Relaxed surfaces of Au2TeS2 (C2/m)

Miller indices refer to the conventional cell with roughly a = 7.0 Å, b = 3.7 Å, c = 8.1 Å, beta = 96.8°. A slab's termination, or an adsorbate's site, needn't be the most stable one. Unless it was free, the lattice is the bulk crystal's, which may come from another functional.

A (110) slab (10 Au, 10 S and 5 Te atoms), relaxed in r2SCAN+rVV10:
25
Lattice="3.88 0 0 -0.828 8.2739 0 0 0 30.3242" pbc="T T F"
S 0.618 2.247 7.257
Au 2.58 3.463 8.144
Te 0.321 0.208 8.529
Au 0.662 4.858 9.309
S 2.587 5.911 10.315
S 3.097 1.536 10.375
Au 0.955 2.99 11.426
Te 1.686 7.955 12.023
Au 2.776 4.618 12.48
S 1.423 1.51 13.402
S 0.558 5.912 13.735
Au 3.014 2.98 14.58
Te -0.386 7.93 15.162
Au 0.922 4.606 15.744
S 3.377 1.674 16.589
S 2.512 6.076 16.922
Au 1.159 2.968 17.844
Te 1.421 7.904 18.301
Au 2.98 4.596 18.898
S 0.838 6.05 19.949
S 1.348 1.675 20.009
Au 3.273 2.728 21.015
Te -0.266 7.378 21.795
Au 1.355 4.123 22.181
S 3.317 5.339 23.067

A (110) slab (10 Au, 10 S and 5 Te atoms), relaxed in r2SCAN+rVV10 with the first 12 atoms held:
25
Lattice="3.88 0 0 -0.828 8.2739 0 0 0 29.8034" pbc="T T F"
S 0.646 6.048 11.944
S 1.128 1.71 11.97
Au 2.963 3.005 13.019
Te -0.386 7.93 13.566
Au 0.972 4.581 14.113
S 3.289 1.538 15.188
S 2.807 5.876 15.162
Au 1.244 2.833 16.237
Te 1.774 7.758 16.784
Au 3.133 4.409 17.331
S 1.57 1.366 18.406
S 1.088 5.704 18.38
S 2.318 5.395 6.61
Te 2.587 7.783 6.709
Au 0.365 4.416 7.775
Te 2.276 2.98 8.937
S -0.531 8.205 8.911
Au 1.792 7.246 10.314
Au 3.117 4.677 10.685
Au 3.417 2.499 19.439
Au 1.427 3.947 20.638
Te -0.389 7.235 20.632
S -0.485 5.096 21.704
Au 2.267 1.595 21.794
S 0.319 0.426 22.586

A (001) slab (8 Au, 8 S and 4 Te atoms), relaxed in r2SCAN+rVV10 with the first 8 atoms held:
20
Lattice="3.88 0 0 -0.4416 6.4452 0 0 0 30.7842" pbc="T T F"
Te 0 0 13.426
Te 1.719 3.223 13.426
S 0.687 1.703 15.392
S 2.406 4.926 15.392
Au 2.522 0.725 16.741
Au 0.361 3.947 16.741
Au 2.249 2.94 18.373
Au 0.089 6.162 18.373
S 1.026 2.209 6.908
Au 2.944 1.18 7.759
Au 1.654 3.772 8.511
Au 0.526 6.318 9.002
S 2.537 5.304 10.107
Au 3.466 3.184 10.679
S 0.984 1.58 11.606
S 1.933 5.051 19.511
S 3.709 1.947 20.141
Te 0.9 4.442 21.702
Te 2.479 1.82 22.236
S 2.277 5.885 23.054

A (10-1) slab (24 Au, 24 S and 12 Te atoms), relaxed in r2SCAN+rVV10 with the first 26 atoms held:
60
Lattice="7.305 0 0 0 10.1572 0 0 0 30.9676" pbc="T T F"
Au 1.826 2.382 12.303
Au 5.479 2.382 12.303
Te 0 6.175 12.699
Te 3.652 6.175 12.699
Au 1.826 9.967 13.095
Au 5.479 9.967 13.095
S 1.826 7.66 14.002
S 5.479 7.66 14.002
S 0 2.698 14.181
S 3.652 2.698 14.181
Au 0 0.391 15.088
Au 3.652 0.391 15.088
Te 1.826 4.184 15.484
Te 5.479 4.184 15.484
Au 0 7.976 15.88
Au 3.652 7.976 15.88
S 0 5.669 16.787
S 3.652 5.669 16.787
S 1.826 0.707 16.965
S 5.479 0.707 16.965
Au 1.826 8.557 17.872
Au 5.479 8.557 17.872
Te 0 2.192 18.268
Te 3.652 2.192 18.268
Au 1.826 5.985 18.664
Au 5.479 5.985 18.664
Te 0 2.193 6.201
S 1.949 0.935 6.585
S 5.356 0.935 6.585
Au 1.794 2.552 8.344
Au 5.511 2.552 8.344
S 3.652 6.629 8.656
S 0 6.666 8.698
Au 3.652 4.313 9.407
Au 0 4.283 9.534
Te 1.827 8.028 9.815
Te 5.478 8.028 9.815
Au 3.652 1.762 10.246
Au 0 1.719 10.335
S 0 9.694 11.217
S 3.652 9.783 11.286
S 1.821 4.74 11.512
S 5.484 4.74 11.512
S 1.821 3.628 19.455
S 5.484 3.628 19.455
S 3.652 8.741 19.682
S 0 8.831 19.75
Au 0 6.648 20.632
Au 3.652 6.605 20.722
Te 1.827 0.339 21.152
Te 5.478 0.339 21.152
Au 0 4.084 21.433
Au 3.652 4.054 21.561
S 0 1.701 22.27
S 3.652 1.738 22.311
Au 1.794 5.815 22.624
Au 5.511 5.815 22.624
S 1.949 7.432 24.383
S 5.356 7.432 24.383
Te 0 6.174 24.767

A (111) slab (20 Au, 20 S and 10 Te atoms), relaxed in r2SCAN+rVV10 with the first 20 atoms held:
50
Lattice="7.7599 0 0 0.8912 9.0383 0 0 0 28.3077" pbc="T T F"
Au 2.691 3.101 12.34
Au 6.571 3.101 12.34
S 2.02 8.913 12.262
S 5.9 8.913 12.262
Te 1.333 6.425 13.022
Te 5.213 6.425 13.022
Au 2.963 0.711 13.703
Au 6.843 0.711 13.703
S 0.646 3.937 13.782
S 4.526 3.937 13.782
S 4.18 7.607 15.208
S 8.06 7.607 15.208
Au 0.972 1.794 15.286
Au 4.852 1.794 15.286
Te 3.494 5.119 15.968
Te 7.374 5.119 15.968
Au 2.135 8.443 16.649
Au 6.015 8.443 16.649
S 2.807 2.631 16.728
S 6.687 2.631 16.728
Te 0.323 0.18 6.949
S 2.46 5.595 6.896
S 6.332 5.589 6.893
Te 4.199 0.174 6.952
Au 6.768 3.546 7.911
Au 2.899 3.551 7.91
Te 1.73 7.037 8.683
Te 5.628 7.041 8.682
S 3.199 1.415 8.81
S 7.079 1.411 8.811
Au 0.838 4.349 9.73
Au 4.72 4.359 9.742
Au 0.873 1.818 10.743
Au 4.752 1.821 10.741
S 2.548 5.235 11.064
S 6.439 5.231 11.074
S 6.213 6.264 18.019
Au 3.204 0.301 18.331
Au 7.061 0.346 18.251
S 2.99 6.262 18.29
Au 0.704 6.422 18.632
S 1.251 0.872 19.598
S 5.17 0.707 19.73
Au 4.536 5.507 19.919
Te 7.813 3.867 20.371
Au 6.434 7.672 20.694
Au 1.928 8.072 20.965
S 6.339 5.475 21.545
Te 2.573 4.471 21.57
S 1.976 6.48 22.614

A (111) slab (20 Au, 20 S and 10 Te atoms), relaxed in r2SCAN+rVV10 with the first 24 atoms held:
50
Lattice="7.7599 0 0 0.8912 9.0383 0 0 0 29.0678" pbc="T T F"
Au 2.522 3.324 11.518
Au 6.402 3.324 11.518
S 4.084 6.55 11.596
S 7.964 6.55 11.596
S 2.848 1.181 13.022
S 6.728 1.181 13.022
Au 0.53 4.407 13.1
Au 4.41 4.407 13.1
Te 3.052 7.732 13.782
Te 6.932 7.732 13.782
Au 0.802 2.018 14.464
Au 4.682 2.018 14.464
S 2.365 5.244 14.542
S 6.245 5.244 14.542
Au 2.691 3.101 16.046
Au 6.571 3.101 16.046
S 2.02 8.913 15.968
S 5.9 8.913 15.968
Te 1.333 6.425 16.728
Te 5.213 6.425 16.728
Au 2.963 0.711 17.409
Au 6.843 0.711 17.409
S 0.646 3.937 17.488
S 4.526 3.937 17.488
S 6.06 4.593 7.244
Te 2.29 4.359 7.369
Te 5.636 2.265 7.676
S 1.73 8.701 8.106
Au 7.238 8.231 8.219
Au 4.196 5.79 8.338
S 4.942 8.171 8.274
Au 7.957 5.333 8.51
S 4.503 2.563 9.988
S 0.619 2.685 10.089
Au 2.199 5.979 10.167
Au 6.095 5.925 10.322
Te 0.784 0.308 10.384
Te 4.019 0.068 10.63
S 0.919 7.892 18.987
Au 1.022 1.52 19.121
Au 4.855 1.529 19.12
S 4.172 7.272 19.065
Au 6.435 7.706 19.359
Te 6.935 4.653 19.772
Te 3.719 5.112 20.184
S 6.834 2.313 20.43
S 2.937 1.758 20.568
Au 1.056 5.699 21.14
Au 3.395 8.68 21.407
S 3 6.529 22.212

A (112) slab (24 Au, 24 S and 12 Te atoms), relaxed in r2SCAN+rVV10 with the first 24 atoms held:
60
Lattice="7.7599 0 0 -1.2696 10.756 0 0 0 29.7692" pbc="T T F"
Au 2.249 5.682 12.081
Au 6.129 5.682 12.081
Au 2.522 3.011 12.738
Au 6.402 3.011 12.738
S 2.848 0.538 13.597
S 6.728 0.538 13.597
Te 0.891 8.693 13.647
Te 4.771 8.693 13.647
S 0.204 6.092 13.697
S 4.084 6.092 13.697
Au 0.53 3.619 14.556
Au 4.41 3.619 14.556
Au 0.802 0.947 15.213
Au 4.682 0.947 15.213
Te 3.052 6.629 16.122
Te 6.932 6.629 16.122
S -0.141 9.23 16.073
S 3.739 9.23 16.073
S 2.365 4.028 16.172
S 6.245 4.028 16.172
Au 2.691 1.555 17.032
Au 6.571 1.555 17.032
Au 1.694 9.64 17.688
Au 5.574 9.64 17.688
S 3.939 10.689 7.279
Te 0.532 2.223 7.379
Au 1.77 10.615 7.96
Te 5.705 2.665 8.15
S 0.8 0.042 8.426
Au 2.478 7.884 8.58
S 6.129 5.097 8.819
S 2.244 5.59 8.777
Au 4.467 9.623 9.27
Au 0.33 5.379 10.199
Au 4.185 5.359 10.207
Au -0.417 8.139 10.784
Te 0.247 0.325 10.975
S 5.059 8.096 10.96
Te 3.903 0.184 11.241
S 0.592 2.715 11.173
S 4.415 2.636 11.253
S 1.842 8.273 11.312
S 0.797 1.93 18.516
Te 1.309 4.382 18.528
S 2.101 7.049 18.457
S 4.621 1.851 18.596
Te 4.966 4.241 18.795
S 6.644 7.226 18.809
Au 4.36 7.183 18.985
Au 3.613 9.943 19.57
Au -0.241 9.963 19.562
Au -0.524 5.699 20.499
S 1.699 9.732 20.993
S 5.574 10.225 20.95
Au 1.465 7.438 21.189
S 4.413 4.524 21.343
Te 7.267 1.901 21.619
Au 2.173 4.707 21.809
Te 4.681 2.343 22.39
S 0.004 4.633 22.49
